Relaxed point defects in AgGa2AsSe2 (I-4m2)

Each is one defect in a periodic cell, named by the atoms that it adds and removes. Nearby atoms may have rearranged, and its site needn't be the most stable one. Unless it was free, the lattice is the bulk crystal's, which may come from another functional.

One Se vacancy (Ag9As9Ga18Se17, charge +2), relaxed in r2SCAN+rVV10:
53
Lattice="11.8902 0 0 0 11.8902 0 5.9451 5.9451 9.1178" pbc="T T T"
Ag 7.849 3.621 0.064
Ag 7.817 11.885 0.083
Ag 11.51 7.775 0.184
Se 5.873 3.935 1.677
Se 1.895 3.998 1.706
Se 9.884 4 1.711
Se 1.919 7.981 1.683
Se 1.879 11.979 1.718
Se 5.838 12.032 1.695
Se 9.89 11.985 1.713
Se 9.539 7.992 1.849
Ga 9.962 5.945 3.135
Ga 2.017 5.974 3.085
Ga 9.966 10.033 3.128
Ga 13.897 9.99 3.081
Ga 6.003 13.93 3.219
Ga 9.983 13.937 3.165
Ga 13.918 13.935 3.154
Ga 6.027 5.538 3.388
Ga 6.006 10.421 3.399
As 4 6.025 4.519
As 11.952 5.987 4.52
As 3.983 9.931 4.524
As 11.943 9.948 4.516
As 8.021 5.959 4.607
As 8.008 9.981 4.59
As 3.991 13.926 4.584
As 8.015 13.918 4.591
As 11.958 13.918 4.582
Ga 11.948 7.968 5.908
Ga 11.948 11.921 5.95
Ga 4.025 4.03 5.975
Ga 8.023 3.978 6.048
Ga 11.969 4.01 5.96
Ga 4.082 7.977 5.977
Ga 7.941 7.974 5.98
Ga 3.994 11.923 5.981
Ga 7.997 11.956 6.044
Se 9.97 7.841 7.321
Se 13.94 7.84 7.307
Se 6.01 7.867 7.422
Se 13.907 11.644 7.374
Se 10.003 11.732 7.411
Se 5.976 11.923 7.419
Se 5.999 15.725 7.394
Se 10.022 15.831 7.446
Se 13.949 15.963 7.405
Ag 14.534 13.761 8.581
Ag 9.427 13.72 8.856
Ag 17.687 9.85 9.046
Ag 9.674 9.629 9.108
Ag 17.688 17.625 9.065
Ag 9.646 17.759 9.095

One Se vacancy (Ag9As9Ga18Se17), loosely relaxed in r2SCAN+rVV10:
53
Lattice="11.8902 0 0 0 11.8902 0 5.9451 5.9451 9.1178" pbc="T T T"
Ag 4.647 7.941 1.425
Se 1.96 4.004 1.628
Se 5.861 3.977 1.614
Se 2.06 7.974 1.604
Se 5.9 11.888 1.591
Se 9.793 4.01 1.655
Se 9.851 7.982 1.671
Se 1.94 11.918 1.651
Se 9.813 11.921 1.663
Ag 7.255 7.935 1.819
Ga 5.949 5.957 3.022
Ga 2.025 2.02 3.07
Ga 9.949 2.02 3.075
Ga 2.006 5.969 3.073
Ga 9.962 5.954 3.11
Ga 5.959 9.943 3.054
Ga 9.955 9.984 3.135
Ga 13.883 9.954 3.101
Ga 6 13.86 3.06
As 3.999 5.975 4.487
As 7.946 5.962 4.486
As 11.941 5.974 4.514
As 3.995 9.941 4.5
As 7.952 9.956 4.523
As 4.023 13.882 4.466
As 7.969 13.886 4.489
As 11.934 13.901 4.471
As 11.929 9.97 4.551
Ga 3.996 3.965 5.902
Ga 8.007 3.957 5.932
Ga 11.968 3.974 5.923
Ga 7.959 7.945 5.911
Ga 3.998 7.953 5.919
Ga 11.936 7.958 5.928
Ga 3.972 11.929 5.946
Ga 8.014 11.955 5.989
Ga 11.953 11.963 5.985
Se 9.943 7.843 7.339
Se 5.982 7.856 7.341
Se 5.987 11.812 7.343
Se 13.942 15.651 7.33
Se 5.999 15.803 7.316
Se 13.918 7.92 7.364
Se 9.983 12.057 7.447
Se 13.934 12.099 7.4
Se 9.991 15.643 7.352
Ag 9.747 9.888 8.901
Ag 13.649 10.012 8.93
Ag 13.727 17.615 8.935
Ag 17.726 13.738 9.045
Ag 9.726 17.584 8.978
Ag 17.677 9.744 9.097
Ag 17.679 17.668 9.086

One Se vacancy (Ag9As9Ga18Se17, charge -2), loosely relaxed in r2SCAN+rVV10:
53
Lattice="11.8902 0 0 0 11.8902 0 5.9451 5.9451 9.1178" pbc="T T T"
Ag 11.789 7.792 0.043
Ag 4.612 7.812 1.168
Ag 7.251 7.84 1.205
Se 5.924 3.78 1.616
Se 5.884 11.982 1.601
Se 1.938 3.992 1.681
Se 9.842 3.998 1.702
Se 2.067 8.005 1.681
Se 9.815 8.015 1.723
Se 1.91 11.931 1.703
Se 9.82 11.941 1.725
Ga 5.988 5.996 2.594
Ga 5.978 9.747 2.687
Ga 2.039 5.973 3.122
Ga 9.914 5.974 3.147
Ga 5.995 13.803 3.124
Ga 13.924 13.908 3.134
Ga 9.895 10.004 3.234
Ga 13.924 9.986 3.201
Ga 9.937 13.917 3.155
As 4.113 5.961 4.379
As 7.851 5.968 4.411
As 11.931 5.99 4.521
As 4.097 9.987 4.468
As 7.845 10 4.513
As 4.016 13.869 4.549
As 11.923 10.007 4.618
As 7.962 13.878 4.571
As 11.938 13.901 4.555
Ga 4.035 7.953 5.805
Ga 7.944 7.961 5.831
Ga 4.019 4.026 5.885
Ga 7.984 4.026 5.911
Ga 11.934 7.968 5.945
Ga 11.945 4.011 5.963
Ga 3.939 11.882 6.015
Ga 8.029 11.908 6.043
Ga 11.929 11.979 6.122
Se 5.983 7.833 7.312
Se 9.909 7.893 7.312
Se 13.97 7.877 7.298
Se 13.947 15.705 7.344
Se 5.999 15.793 7.35
Se 5.985 11.843 7.417
Se 9.959 15.732 7.376
Se 9.964 12.087 7.577
Se 13.906 12.102 7.561
Ag 13.729 9.882 8.939
Ag 9.804 9.872 9.008
Ag 9.736 17.69 9.031
Ag 13.714 17.654 8.985
Ag 17.682 9.717 9.071
Ag 17.65 17.677 9.1

One Se vacancy (Ag9As9Ga18Se17, charge -1, atomic moments summing to 0.6 μB), relaxed in r2SCAN+rVV10:
53
Lattice="11.8902 0 0 0 11.8902 0 5.9451 5.9451 9.1178" pbc="T T T"
Ag 4.635 7.887 1.385
Ag 7.255 7.905 1.532
Se 5.889 3.872 1.606
Se 2.06 7.992 1.649
Se 5.89 11.948 1.589
Se 1.95 3.996 1.655
Se 9.813 4.005 1.675
Se 9.842 7.995 1.701
Se 1.925 11.928 1.673
Se 9.818 11.927 1.689
Ga 5.971 5.98 2.819
Ga 5.977 9.865 2.884
Ga 2.022 5.969 3.101
Ga 9.932 5.959 3.133
Ga 13.902 9.976 3.15
Ga 5.993 13.837 3.087
Ga 2.025 13.907 3.103
Ga 9.939 13.91 3.106
Ga 9.931 9.993 3.182
As 4.06 5.96 4.436
As 7.896 5.953 4.455
As 11.934 5.98 4.518
As 4.047 9.961 4.481
As 7.906 9.979 4.517
As 4.018 13.884 4.507
As 7.963 13.884 4.525
As 11.929 13.901 4.509
As 11.927 9.987 4.582
Ga 3.999 3.997 5.905
Ga 8.008 3.988 5.929
Ga 11.955 3.99 5.946
Ga 4.022 7.949 5.858
Ga 7.949 7.948 5.865
Ga 11.931 7.962 5.935
Ga 3.96 11.909 5.967
Ga 8.013 11.933 6.008
Ga 11.944 11.97 6.045
Se 5.985 7.846 7.326
Se 9.92 7.867 7.323
Se 13.947 7.899 7.323
Se 13.939 15.672 7.345
Se 6.001 15.798 7.331
Se 5.98 11.823 7.377
Se 9.983 15.674 7.371
Se 9.97 12.073 7.491
Se 13.929 12.094 7.46
Ag 9.769 9.888 8.944
Ag 13.686 9.949 8.926
Ag 9.73 17.63 9.001
Ag 13.72 17.635 8.957
Ag 17.679 9.727 9.088
Ag 17.729 13.74 9.092
Ag 17.667 17.673 9.089

One Se vacancy (Ag9As9Ga18Se17, charge +1, atomic moments summing to 0.5 μB), loosely relaxed in r2SCAN+rVV10:
53
Lattice="11.8902 0 0 0 11.8902 0 5.9451 5.9451 9.1178" pbc="T T T"
Ag 3.764 3.73 0.002
Ag 3.771 11.799 0.041
Ag 7.842 3.662 0.057
Ag 7.804 11.841 0.085
Ag 11.526 7.794 0.176
Se 1.89 4.002 1.708
Se 5.883 3.973 1.688
Se 9.891 4.001 1.722
Se 1.909 7.99 1.709
Se 1.876 11.955 1.738
Se 5.862 11.969 1.723
Se 9.881 11.961 1.742
Se 9.576 7.997 1.861
Ga 13.903 5.976 3.102
Ga 6 9.929 3.054
Ga 13.917 13.929 3.148
Ga 9.954 5.948 3.155
Ga 9.923 10.022 3.202
Ga 13.915 9.981 3.151
Ga 6.007 13.893 3.179
Ga 9.977 13.929 3.171
Ga 6.026 5.689 3.31
As 3.999 6.034 4.521
As 11.947 5.988 4.543
As 4.042 9.948 4.507
As 11.932 9.946 4.549
As 8.009 5.98 4.61
As 7.922 9.981 4.575
As 4.005 13.916 4.558
As 8.001 13.911 4.581
As 11.957 13.915 4.586
Ga 4.045 4.021 5.939
Ga 11.942 7.967 5.949
Ga 8.006 3.978 6.02
Ga 11.964 4.005 5.972
Ga 4.045 8.009 5.959
Ga 7.964 8.004 5.981
Ga 4.024 11.911 5.952
Ga 7.967 11.937 6.017
Ga 11.942 11.924 5.973
Se 13.939 7.835 7.339
Se 5.997 7.849 7.402
Se 9.965 7.839 7.362
Se 13.924 11.658 7.36
Se 9.982 11.772 7.417
Se 5.975 11.927 7.431
Se 5.998 15.738 7.389
Se 10.001 15.843 7.438
Se 13.97 15.95 7.385
Ag 14.548 13.758 8.607
Ag 9.473 13.751 8.925
Ag 17.683 9.824 9.033
Ag 17.675 17.626 9.086

One Ga vacancy (Ag9As9Ga17Se18, charge -3), loosely relaxed in r2SCAN+rVV10:
53
Lattice="11.8902 0 0 0 11.8902 0 5.9451 5.9451 9.1178" pbc="T T T"
Ag 11.827 3.857 0.016
Ag 11.798 7.831 0.058
Ag 11.749 11.744 0.093
Se 5.896 4.005 1.662
Se 9.881 4.05 1.725
Se 5.882 7.947 1.655
Se 5.87 11.918 1.696
Se 1.987 4.028 1.751
Se 1.974 8.02 1.771
Se 9.858 8.019 1.759
Se 1.953 11.953 1.757
Se 9.795 11.954 1.761
Ga 5.978 5.977 3.103
Ga 5.962 9.911 3.125
Ga 5.965 13.923 3.121
Ga 9.974 6.02 3.155
Ga 13.878 6.015 3.159
Ga 13.797 13.941 3.232
Ga 10.048 13.964 3.19
Ga 10.063 9.982 3.255
Ga 13.772 9.992 3.28
As 7.952 9.956 4.532
As 7.964 13.902 4.511
As 4.006 5.988 4.556
As 7.96 5.986 4.551
As 11.925 6.016 4.606
As 4.006 9.963 4.563
As 4.004 13.881 4.551
As 11.902 13.675 4.688
As 11.907 10.28 4.811
Ga 11.92 3.89 5.869
Ga 11.924 8.111 5.913
Ga 3.998 3.974 5.952
Ga 7.977 3.97 5.95
Ga 4.005 7.983 5.975
Ga 7.985 7.987 5.967
Ga 8.035 11.928 5.995
Ga 4.048 11.916 6.06
Se 10.106 11.834 7.121
Se 13.926 11.806 7.233
Se 6.001 7.869 7.405
Se 9.95 7.897 7.418
Se 13.915 7.876 7.396
Se 6.069 11.882 7.419
Se 9.944 15.725 7.381
Se 13.91 15.737 7.367
Se 5.99 15.838 7.389
Ag 13.813 9.952 9.046
Ag 9.659 10.052 8.954
Ag 9.639 13.408 9.047
Ag 13.797 13.5 9.1
Ag 9.719 17.649 9.062
Ag 13.717 17.649 9.067

One Ga vacancy (Ag9As9Ga17Se18, charge -1), relaxed in r2SCAN+rVV10:
53
Lattice="11.8902 0 0 0 11.8902 0 5.9451 5.9451 9.1178" pbc="T T T"
Ag 11.844 3.871 0.032
Ag 11.843 7.78 0.078
Ag 11.705 11.743 0.081
Se 5.871 7.918 1.641
Se 5.9 4.04 1.652
Se 9.873 7.954 1.747
Se 1.957 11.913 1.704
Se 5.851 11.924 1.667
Se 9.755 11.929 1.733
Se 1.979 3.981 1.795
Se 9.917 4.036 1.763
Se 2.006 7.951 1.801
Ga 5.963 2.032 3.072
Ga 5.974 5.988 3.145
Ga 5.979 9.901 3.074
Ga 9.96 6.003 3.207
Ga 13.87 5.967 3.23
Ga 10.036 9.945 3.187
Ga 13.86 9.982 3.233
Ga 13.856 13.833 3.224
Ga 9.988 13.899 3.175
As 7.96 9.921 4.496
As 7.937 13.916 4.507
As 3.996 5.969 4.606
As 7.955 5.986 4.601
As 4.049 9.948 4.552
As 4.032 13.872 4.554
As 11.899 5.977 4.698
As 11.925 10.187 4.702
As 11.889 13.653 4.669
Ga 8.045 11.909 5.91
Ga 3.992 3.95 5.988
Ga 7.926 3.962 5.98
Ga 4.002 7.986 5.994
Ga 7.949 8 5.994
Ga 11.894 8.099 6.001
Ga 4.148 11.905 6.029
Ga 11.892 15.721 5.982
Se 10.229 11.88 6.938
Se 13.967 11.846 7.143
Se 5.981 7.876 7.434
Se 13.907 8.003 7.449
Se 6.143 11.857 7.418
Se 13.899 15.726 7.433
Se 5.965 15.798 7.433
Se 9.905 8.088 7.494
Se 9.885 15.694 7.456
Ag 9.743 5.879 8.971
Ag 9.619 10.392 8.994
Ag 9.561 13.311 8.952
Ag 13.675 17.746 9.005
Ag 13.851 10.126 9.083
Ag 13.77 13.467 9.075

One Ga vacancy (Ag9As9Ga17Se18, charge -2, atomic moments summing to 0.7 μB), relaxed in r2SCAN+rVV10:
53
Lattice="11.8902 0 0 0 11.8902 0 5.9451 5.9451 9.1178" pbc="T T T"
Ag 11.828 3.851 0.017
Ag 11.814 7.8 0.055
Ag 11.734 11.735 0.086
Se 5.871 7.922 1.642
Se 5.904 4.026 1.652
Se 9.903 4.032 1.748
Se 9.867 7.972 1.748
Se 1.968 11.924 1.715
Se 5.859 11.91 1.673
Se 9.772 11.932 1.733
Se 1.973 3.993 1.778
Se 1.984 7.963 1.785
Ga 5.963 2.025 3.081
Ga 5.979 5.98 3.126
Ga 5.974 9.895 3.093
Ga 9.968 6.003 3.183
Ga 13.866 5.976 3.206
Ga 10.053 9.954 3.206
Ga 13.823 9.976 3.24
Ga 10.011 13.912 3.178
Ga 13.829 13.868 3.224
As 7.961 9.932 4.505
As 4.03 9.951 4.548
As 4.024 13.865 4.543
As 7.943 13.905 4.501
As 4.001 5.969 4.578
As 7.96 5.977 4.58
As 11.904 5.989 4.664
As 11.921 10.226 4.738
As 11.895 13.656 4.669
Ga 8.036 11.914 5.939
Ga 11.91 15.736 5.93
Ga 3.992 3.949 5.959
Ga 7.951 3.954 5.966
Ga 4.004 7.979 5.973
Ga 7.962 7.991 5.977
Ga 11.912 8.106 5.958
Ga 4.101 11.903 6.039
Se 10.18 11.861 6.995
Se 13.947 11.83 7.181
Se 5.987 7.861 7.414
Se 13.918 7.953 7.421
Se 6.109 11.858 7.414
Se 9.915 15.696 7.422
Se 13.909 15.73 7.4
Se 5.972 15.809 7.404
Se 9.921 8.033 7.461
Ag 9.646 10.289 8.994
Ag 9.595 13.312 9.002
Ag 9.74 17.735 8.979
Ag 13.687 17.713 9.018
Ag 13.849 10.054 9.068
Ag 13.779 13.483 9.087

One Ga vacancy (Ag9As9Ga17Se18, atomic moments summing to 0.7 μB), loosely relaxed in r2SCAN+rVV10:
53
Lattice="11.8902 0 0 0 11.8902 0 5.9451 5.9451 9.1178" pbc="T T T"
Ag 11.872 3.868 0.038
Ag 11.9 7.79 0.076
Ag 11.749 11.772 0.067
Se 5.872 7.894 1.626
Se 5.871 4.018 1.651
Se 9.932 4.036 1.749
Se 9.908 7.953 1.738
Se 1.961 11.93 1.719
Se 5.87 11.906 1.652
Se 9.789 11.936 1.719
Se 2.002 3.999 1.786
Se 2.019 7.971 1.819
Ga 5.945 2.012 3.073
Ga 5.965 5.967 3.139
Ga 5.959 9.88 3.06
Ga 9.953 5.994 3.2
Ga 13.867 5.971 3.24
Ga 10.002 9.946 3.178
Ga 13.846 10.004 3.247
Ga 9.979 13.907 3.165
Ga 13.848 13.859 3.226
As 7.94 9.913 4.49
As 7.93 13.917 4.498
As 3.993 5.959 4.613
As 7.951 5.98 4.593
As 4.038 9.94 4.553
As 4.016 13.865 4.563
As 11.888 5.977 4.698
As 11.888 10.196 4.712
As 11.88 13.671 4.662
Ga 8.024 11.912 5.894
Ga 3.993 3.941 6.001
Ga 7.921 3.962 5.976
Ga 3.996 7.976 5.998
Ga 7.943 7.991 5.987
Ga 11.88 8.097 6.004
Ga 4.139 11.897 6.034
Ga 11.884 15.724 5.988
Se 10.238 11.9 6.91
Se 13.967 11.814 7.184
Se 5.979 7.888 7.431
Se 6.135 11.853 7.424
Se 13.896 15.721 7.444
Se 5.97 15.803 7.442
Se 13.9 8.012 7.457
Se 9.894 8.089 7.503
Se 9.88 15.69 7.468
Ag 9.61 10.407 8.942
Ag 9.553 13.319 8.941
Ag 9.748 5.879 8.994
Ag 13.73 17.755 9.009
Ag 13.839 10.099 9.116
Ag 13.827 13.48 9.081

One Ga vacancy (Ag9As9Ga17Se18, charge +1), loosely relaxed in r2SCAN+rVV10:
53
Lattice="11.8902 0 0 0 11.8902 0 5.9451 5.9451 9.1178" pbc="T T T"
Ag 11.838 11.717 0.045
Ag 3.56 3.463 0.425
Ag 3.611 8.689 0.663
Se 5.864 4.075 1.576
Se 9.933 4.105 1.563
Se 9.905 7.893 1.597
Se 5.934 7.962 1.627
Se 5.868 11.908 1.616
Se 9.811 11.914 1.599
Se 2.008 11.92 1.768
Se 1.71 3.944 2.109
Se 1.626 8.092 2.125
Ga 9.933 2.091 2.897
Ga 5.942 2.052 2.958
Ga 9.969 9.887 2.968
Ga 5.912 5.998 3.107
Ga 9.951 5.985 3.126
Ga 6.005 9.938 3.065
Ga 13.848 6.026 3.391
Ga 13.997 10.142 3.411
Ga 14.018 13.74 3.353
As 7.967 13.994 4.31
As 8.032 9.856 4.424
As 7.94 5.979 4.506
As 11.804 13.837 4.488
As 4.007 6.02 4.629
As 11.805 10.079 4.609
As 4.179 13.875 4.62
As 11.819 6.005 4.73
As 4.177 10.016 4.656
Ga 8.255 11.963 5.553
Ga 7.898 3.964 5.884
Ga 4.002 3.996 5.979
Ga 7.928 7.944 5.957
Ga 3.998 8.013 6.027
Se 10.976 12.005 5.951
Ga 11.917 15.817 6.029
Ga 11.87 8.047 6.118
Ga 4.468 11.954 6.154
Se 14.223 11.846 7.109
Se 9.862 15.434 7.308
Se 5.999 7.844 7.42
Se 6.621 11.824 7.382
Se 13.908 15.652 7.39
Se 6.003 15.788 7.392
Se 9.845 7.919 7.503
Se 13.895 7.997 7.465
Ag 13.668 17.674 8.935
Ag 13.801 10.175 9.021
Ag 5.906 13.661 9.027
Ag 9.746 17.455 8.95
Ag 6.013 9.808 9.056
Ag 13.774 13.326 9.087

One Ga vacancy (Ag9As9Ga17Se18, charge +2, atomic moments summing to 0.7 μB), loosely relaxed in r2SCAN+rVV10:
53
Lattice="11.8902 0 0 0 11.8902 0 5.9451 5.9451 9.1178" pbc="T T T"
Ag 11.679 11.728 0.079
Ag 8.121 3.481 0.362
Ag 8.066 8.654 0.657
Se 1.895 4.094 1.579
Se 5.964 4.088 1.626
Se 1.966 7.883 1.605
Se 1.972 11.911 1.595
Se 5.95 11.899 1.597
Se 5.854 7.898 1.678
Se 9.757 11.926 1.765
Se 10.028 3.96 2.044
Se 10.146 8.099 2.06
Ga 2.061 2.081 2.902
Ga 6.022 2.033 2.967
Ga 2.021 9.875 2.968
Ga 13.888 5.975 3.128
Ga 5.94 9.918 3.05
Ga 6.018 5.977 3.18
Ga 9.858 13.745 3.327
Ga 9.968 6.035 3.372
Ga 9.87 10.151 3.389
As 4.014 13.982 4.331
As 3.942 9.847 4.439
As 3.993 5.966 4.544
As 12.065 13.824 4.478
As 7.797 9.974 4.623
As 12.063 10.068 4.592
As 7.818 13.88 4.616
As 7.955 6.004 4.676
As 11.995 5.998 4.708
Ga 3.73 11.948 5.568
Ga 4.091 3.961 5.907
Ga 7.95 3.968 6.016
Ga 4.03 7.935 5.975
Se 12.879 11.987 5.951
Ga 11.982 15.79 6.009
Ga 7.928 8.01 6.052
Ga 11.981 8.05 6.098
Ga 7.477 11.923 6.083
Se 9.661 11.856 7.04
Se 14.021 15.387 7.301
Se 5.401 11.842 7.383
Se 9.982 15.695 7.425
Se 5.976 15.795 7.432
Se 5.954 7.855 7.456
Se 13.984 7.888 7.488
Se 9.952 8.094 7.489
Ag 9.835 5.875 8.945
Ag 13.723 17.416 8.887
Ag 9.827 10.278 9.03
Ag 9.855 13.435 8.972
Ag 17.531 9.794 9.101
Ag 17.689 13.694 9.107

One Ag vacancy (Ag24As25Ga50Se50, charge -1), relaxed in r2SCAN+rVV10:
149
Lattice="-9.9085 -9.9085 -9.1178 -9.9085 9.9085 -9.1178 9.9085 -9.9085 -9.1178" pbc="T T T"
Se -8.116 -9.906 -25.699
Ga -7.926 -11.835 -24.252
Ga -7.926 -7.979 -24.248
As -5.956 -11.883 -22.812
As -9.903 -7.926 -22.809
As -5.956 -7.932 -22.808
Ga -5.946 -13.862 -21.395
Ga -5.944 -9.909 -21.392
Ga -13.86 -5.954 -21.404
Ga -9.905 -5.952 -21.396
Ga -5.951 -5.951 -21.394
Se -3.966 -13.882 -19.965
Se -7.927 -9.913 -19.966
Se -3.964 -9.911 -19.958
Se -11.886 -5.947 -19.966
Se -7.927 -5.942 -19.961
Se -3.969 -5.931 -19.962
Se -11.892 -1.975 -19.956
Se -7.929 -1.972 -19.95
Se -15.861 -1.951 -19.946
Se -3.961 -1.941 -19.948
Ag -3.966 -11.909 -18.236
Ag -7.934 -7.932 -18.236
Ag -3.964 -7.914 -18.241
Ag -11.914 -3.967 -18.236
Ag -7.915 -3.961 -18.229
Ag -3.933 -3.928 -18.237
Ag -15.964 0.015 -18.164
Ag -11.903 0.007 -18.223
Ag -7.896 0.011 -18.214
Ag -3.796 0.016 -18.149
Se -1.748 -0.001 -16.581
Se -1.955 -15.862 -16.525
Se -5.948 -11.887 -16.506
Se -1.977 -11.893 -16.515
Se -9.914 -7.928 -16.506
Se -5.944 -7.929 -16.51
Se -1.973 -7.929 -16.522
Se -13.885 -3.967 -16.506
Se -9.914 -3.965 -16.514
Se -5.933 -3.97 -16.509
Se -1.946 -3.962 -16.525
Se -13.897 0.006 -16.515
Se -9.903 0.004 -16.512
Se -5.893 0.003 -16.521
Ga -1.979 -13.885 -15.097
Ga 1.98 -13.885 -15.096
Ga -5.953 -9.906 -15.076
Ga -1.984 -9.909 -15.091
Ga 1.982 -9.909 -15.087
Ga -5.95 -5.952 -15.077
Ga -13.863 -5.947 -15.076
Ga -9.909 -5.945 -15.08
Ga -1.975 -5.942 -15.1
Ga 1.985 -5.94 -15.095
Ga -13.874 -1.978 -15.088
Ga -9.908 -1.984 -15.09
Ga -5.936 -1.982 -15.093
Ga -1.97 -1.935 -15.136
Ga -1.97 1.929 -15.13
Ga -13.873 1.985 -15.083
Ga -9.909 1.985 -15.082
Ga -5.939 1.983 -15.089
As -3.958 -13.867 -13.677
As 0 -13.87 -13.679
As 3.957 -13.865 -13.672
As -7.926 -9.903 -13.661
As -3.962 -9.908 -13.675
As -0.002 -9.911 -13.677
As 3.961 -9.904 -13.673
As -11.882 -5.955 -13.66
As -7.931 -5.956 -13.663
As -3.956 -5.952 -13.682
As 0.004 -5.947 -13.681
As 3.964 -5.944 -13.676
As -11.889 -1.98 -13.677
As -7.922 -1.981 -13.684
As -3.943 -1.977 -13.701
As 0.005 -1.985 -13.697
As -11.89 1.987 -13.67
As -7.923 1.985 -13.677
As -3.946 1.972 -13.698
Ga -3.976 -11.887 -12.257
Ga 0 -11.892 -12.263
Ga 3.968 -11.884 -12.255
Ga -3.975 -7.928 -12.258
Ga 0 -7.927 -12.267
Ga 3.97 -7.923 -12.259
Ga -11.885 -3.965 -12.266
Ga -7.924 -3.964 -12.272
Ga -3.948 -3.959 -12.287
Ga 0.009 -3.956 -12.282
Ga -11.892 0.001 -12.264
Ga -7.923 0 -12.272
Ga -3.958 -0.004 -12.279
Ga 0.004 -0.003 -12.289
Ga -11.889 3.973 -12.261
Ga -7.925 3.97 -12.265
Ga -11.834 -7.926 -12.22
Ga -7.978 -7.926 -12.222
Se -5.929 -3.964 -10.856
Se -1.973 -3.961 -10.851
Se -1.978 -0.004 -10.851
Se -5.932 3.968 -10.85
Se -9.905 -8.117 -10.772
Se 5.952 -7.95 -10.836
Se -5.952 -7.939 -10.831
Se -1.982 -7.924 -10.84
Se 1.981 -7.926 -10.838
Se -9.902 -3.988 -10.838
Se 1.984 -3.965 -10.845
Se -9.904 0.005 -10.842
Se -5.939 -0.006 -10.847
Se -9.904 4.017 -10.833
Ag -9.9 -6.057 -9.191
Ag -9.898 6.113 -9.204
Ag 5.958 -5.973 -9.116
Ag -5.955 -5.946 -9.118
Ag -2 -5.938 -9.119
Ag 1.982 -5.946 -9.111
Ag -9.904 -1.995 -9.131
Ag -5.94 -1.997 -9.116
Ag -1.985 -1.984 -9.117
Ag 1.973 -1.986 -9.115
Ag -9.9 2.013 -9.142
Ag -5.948 1.984 -9.124
Ag -1.989 1.974 -9.121
Ag -5.975 5.961 -9.121
Se -7.945 -5.953 -7.404
Se -3.968 -5.93 -7.381
Se -0.009 -5.94 -7.389
Se 3.966 -5.932 -7.386
Se -7.927 -1.983 -7.395
Se -3.962 -1.974 -7.385
Se -0.005 -1.978 -7.385
Se -7.929 1.98 -7.398
Se -3.967 1.984 -7.39
Se -7.953 5.95 -7.4
Ga -0.004 -3.959 -5.957
Ga 3.954 -3.953 -5.95
Ga -3.956 0.008 -5.953
Ga -3.959 -3.949 -5.949
Ga -0.003 0.004 -5.947
As -1.977 -3.944 -4.535
As 1.972 -3.946 -4.537
As -1.984 0.005 -4.539
Ga -1.934 -1.97 -3.1
Ga 1.93 -1.969 -3.105
Se 0 -1.747 -1.655

Se in place of one As atom (Ag9As8Ga18Se19, charge -1), loosely relaxed in r2SCAN+rVV10:
54
Lattice="11.8902 0 0 0 11.8902 0 5.9451 5.9451 9.1178" pbc="T T T"
Ag 3.853 7.803 0.024
Ag 3.76 11.725 0.033
Ag 11.569 11.734 0.001
Ag 11.71 3.814 0.121
Ag 7.877 7.848 0.085
Ag 7.863 11.611 0.146
Se 9.508 4.622 1.157
Se 5.901 7.989 1.75
Se 9.941 8.186 1.727
Se 1.879 3.898 1.804
Se 1.947 7.933 1.766
Se 1.847 11.874 1.778
Se 5.844 11.935 1.761
Se 9.834 12.075 1.813
Se 5.69 3.975 1.853
Ga 10.273 2.64 2.689
Ga 9.861 6.117 2.977
Ga 13.879 5.938 3.177
Ga 5.973 6.009 3.18
Ga 13.887 9.896 3.225
Ga 5.981 9.961 3.192
Ga 9.951 10.11 3.171
Ga 13.965 13.805 3.237
Ga 6.066 13.881 3.255
As 8.207 13.938 4.374
As 11.829 5.866 4.469
As 7.976 6.02 4.543
As 3.98 5.947 4.585
As 4.001 9.939 4.621
As 11.91 9.933 4.63
As 7.975 10.005 4.591
As 4.048 13.828 4.648
Se 11.95 13.737 4.666
Ga 7.978 3.934 5.852
Ga 11.86 7.854 5.904
Ga 8.03 12.056 5.907
Ga 11.928 3.938 5.984
Ga 4.031 3.96 5.996
Ga 3.975 7.938 5.996
Ga 7.929 7.995 5.972
Ga 4.055 11.872 6.123
Ga 12.137 11.834 6.179
Se 13.839 7.693 7.347
Se 9.912 7.841 7.393
Se 5.957 7.9 7.426
Se 6.113 11.823 7.413
Se 9.995 11.868 7.385
Se 6.045 15.837 7.367
Se 9.942 15.776 7.363
Se 13.912 15.779 7.388
Se 14.051 11.731 7.652
Ag 13.249 9.449 9.075
Ag 9.658 9.813 9.07
Ag 17.737 13.76 9.082
